Relaxed surfaces of CuWTlS4 (I-4)

Miller indices refer to the conventional cell with roughly a = 7.8 Å, c = 5.4 Å. A slab's termination, or an adsorbate's site, needn't be the most stable one. Unless it was free, the lattice is the bulk crystal's, which may come from another functional.

A (100) slab (4 Cu, 16 S, 4 Tl and 4 W atoms), relaxed in r2SCAN+rVV10 with the first 12 atoms held:
28
Lattice="5.4079 0 0 0 7.8514 0 0 0 29.5768" pbc="T T F"
S 4.126 5.456 11.873
Tl 1.352 0 12.826
W 0 3.926 12.826
Cu 2.704 3.926 12.826
S 4.126 2.396 13.778
S 1.282 4.879 14.355
S 3.986 6.898 15.221
S 1.422 1.53 15.798
Cu 0 0 16.751
W 2.704 0 16.751
Tl 4.056 3.926 16.751
S 1.422 6.322 17.704
S 4.02 6.779 7.367
S 1.475 1.507 7.779
Cu 0.03 0.024 8.802
W 2.733 0.002 8.795
Tl 3.377 3.939 9.05
S 1.43 6.384 9.839
S 4.01 1.031 10.289
S 1.282 2.935 11.32
S 3.986 0.99 18.257
S 1.306 2.895 19.288
S 4.134 5.393 19.737
Tl 0.673 7.838 20.526
W 0.029 3.924 20.782
Cu 2.734 3.902 20.775
S 4.179 2.419 21.798
S 1.316 4.998 22.21

A (110) slab (6 Cu, 24 S, 6 Tl and 6 W atoms), relaxed in r2SCAN+rVV10 with the first 20 atoms held:
42
Lattice="5.4079 0 0 0 11.1036 0 0 0 31.3954" pbc="T T F"
S 1.282 5.144 11.901
S 3.986 10.696 11.901
Tl 4.056 2.776 12.922
Tl 1.352 8.328 12.922
S 1.282 0.408 13.942
S 3.986 5.96 13.942
S 1.422 3.796 15.29
S 4.126 9.348 15.29
W 0 0 15.698
Cu 2.704 0 15.698
Cu 0 5.552 15.698
W 2.704 5.552 15.698
S 4.126 1.756 16.106
S 1.422 7.307 16.106
S 3.986 5.144 17.453
S 1.282 10.696 17.453
Tl 1.352 2.776 18.474
Tl 4.056 8.328 18.474
S 3.986 0.408 19.494
S 1.282 5.96 19.494
Tl 4.28 8.459 7.964
S 4.02 0.464 8.399
S 1.238 6.026 8.397
S 4.098 3.847 9.742
S 1.445 9.38 9.715
W 2.718 0.05 10.14
Cu 0.013 0.036 10.168
Cu 2.69 5.599 10.154
W 5.399 5.565 10.16
S 1.443 1.776 10.592
S 4.12 7.329 10.665
S 4.12 3.775 20.73
S 1.443 9.328 20.804
Cu 2.69 5.505 21.242
W 5.399 5.538 21.236
Cu 0.013 11.068 21.228
W 2.718 11.054 21.255
S 1.445 1.723 21.68
S 4.098 7.257 21.653
S 1.238 5.078 22.998
S 4.02 10.639 22.997
Tl 4.28 2.644 23.431

A (100) slab (6 Cu, 24 S, 6 Tl and 6 W atoms), relaxed in r2SCAN+rVV10 with the first 14 atoms held:
42
Lattice="5.4079 0 0 0 7.8514 0 0 0 37.4282" pbc="T T F"
S 3.986 6.898 15.221
S 1.422 1.53 15.798
Cu 0 0 16.751
W 2.704 0 16.751
Tl 4.056 3.926 16.751
S 1.422 6.322 17.704
S 3.986 0.953 18.281
S 1.282 2.973 19.147
S 4.126 5.456 19.724
Tl 1.352 0 20.677
W 0 3.926 20.677
Cu 2.704 3.926 20.677
S 4.126 2.396 21.63
S 1.282 4.879 22.207
S 3.994 6.778 7.328
S 1.443 1.509 7.723
W 2.704 0.013 8.744
Cu 0.001 0.031 8.76
Tl 3.311 3.964 9.034
S 1.405 6.41 9.812
S 3.981 1.048 10.239
S 1.267 2.922 11.317
S 4.112 5.437 11.81
Tl 1.933 0.017 12.734
Cu 2.69 3.93 12.818
W 5.394 3.933 12.81
S 4.116 2.431 13.807
S 1.261 4.913 14.322
S 3.965 6.864 23.106
S 1.412 1.495 23.621
W 2.69 7.844 24.618
Cu 5.394 7.847 24.61
Tl 4.637 3.909 24.695
S 1.408 6.34 25.618
S 3.971 1.004 26.111
S 1.277 2.877 27.189
S 4.109 5.367 27.616
Tl 0.607 7.814 28.394
W 0 3.913 28.684
Cu 2.704 3.895 28.668
S 4.147 2.417 29.706
S 1.29 4.999 30.1

A (110) slab (8 Cu, 32 S, 8 Tl and 8 W atoms), relaxed in r2SCAN+rVV10 with the first 22 atoms held:
56
Lattice="5.4079 0 0 0 11.1036 0 0 0 36.9472" pbc="T T F"
S 1.422 3.796 15.29
S 4.126 9.348 15.29
W 0 0 15.698
Cu 2.704 0 15.698
Cu 0 5.552 15.698
W 2.704 5.552 15.698
S 4.126 1.756 16.106
S 1.422 7.307 16.106
S 3.986 5.144 17.453
S 1.282 10.696 17.453
Tl 1.352 2.776 18.474
Tl 4.056 8.328 18.474
S 3.986 0.408 19.494
S 1.282 5.96 19.494
S 4.126 3.796 20.842
S 1.422 9.348 20.842
Cu 0 0 21.25
W 2.704 0 21.25
W 0 5.552 21.25
Cu 2.704 5.552 21.25
S 1.422 1.756 21.657
S 4.126 7.307 21.657
Tl 4.282 8.457 7.956
S 4.014 0.469 8.356
S 1.241 6.027 8.389
S 4.102 3.851 9.728
S 1.444 9.388 9.698
Cu 0.01 0.049 10.126
W 2.715 0.066 10.102
Cu 2.694 5.6 10.144
W 5.403 5.567 10.152
S 1.436 1.791 10.545
S 4.122 7.331 10.66
S 1.286 5.127 11.888
S 3.986 10.743 11.867
Tl 4.052 2.78 12.907
Tl 1.353 8.339 12.926
S 1.282 0.406 13.942
S 3.986 5.957 13.943
S 1.282 5.146 23.004
S 3.986 10.698 23.006
Tl 4.057 2.765 24.021
Tl 1.348 8.324 24.041
S 1.282 0.36 25.081
S 3.99 5.977 25.059
S 1.418 3.773 26.288
S 4.14 9.313 26.402
W 2.699 5.536 26.795
Cu 5.397 5.504 26.803
W 0.011 11.038 26.845
Cu 2.714 11.054 26.822
S 4.148 1.715 27.249
S 1.398 7.253 27.22
S 3.945 5.077 28.558
S 1.31 10.634 28.591
Tl 1.578 2.646 28.992
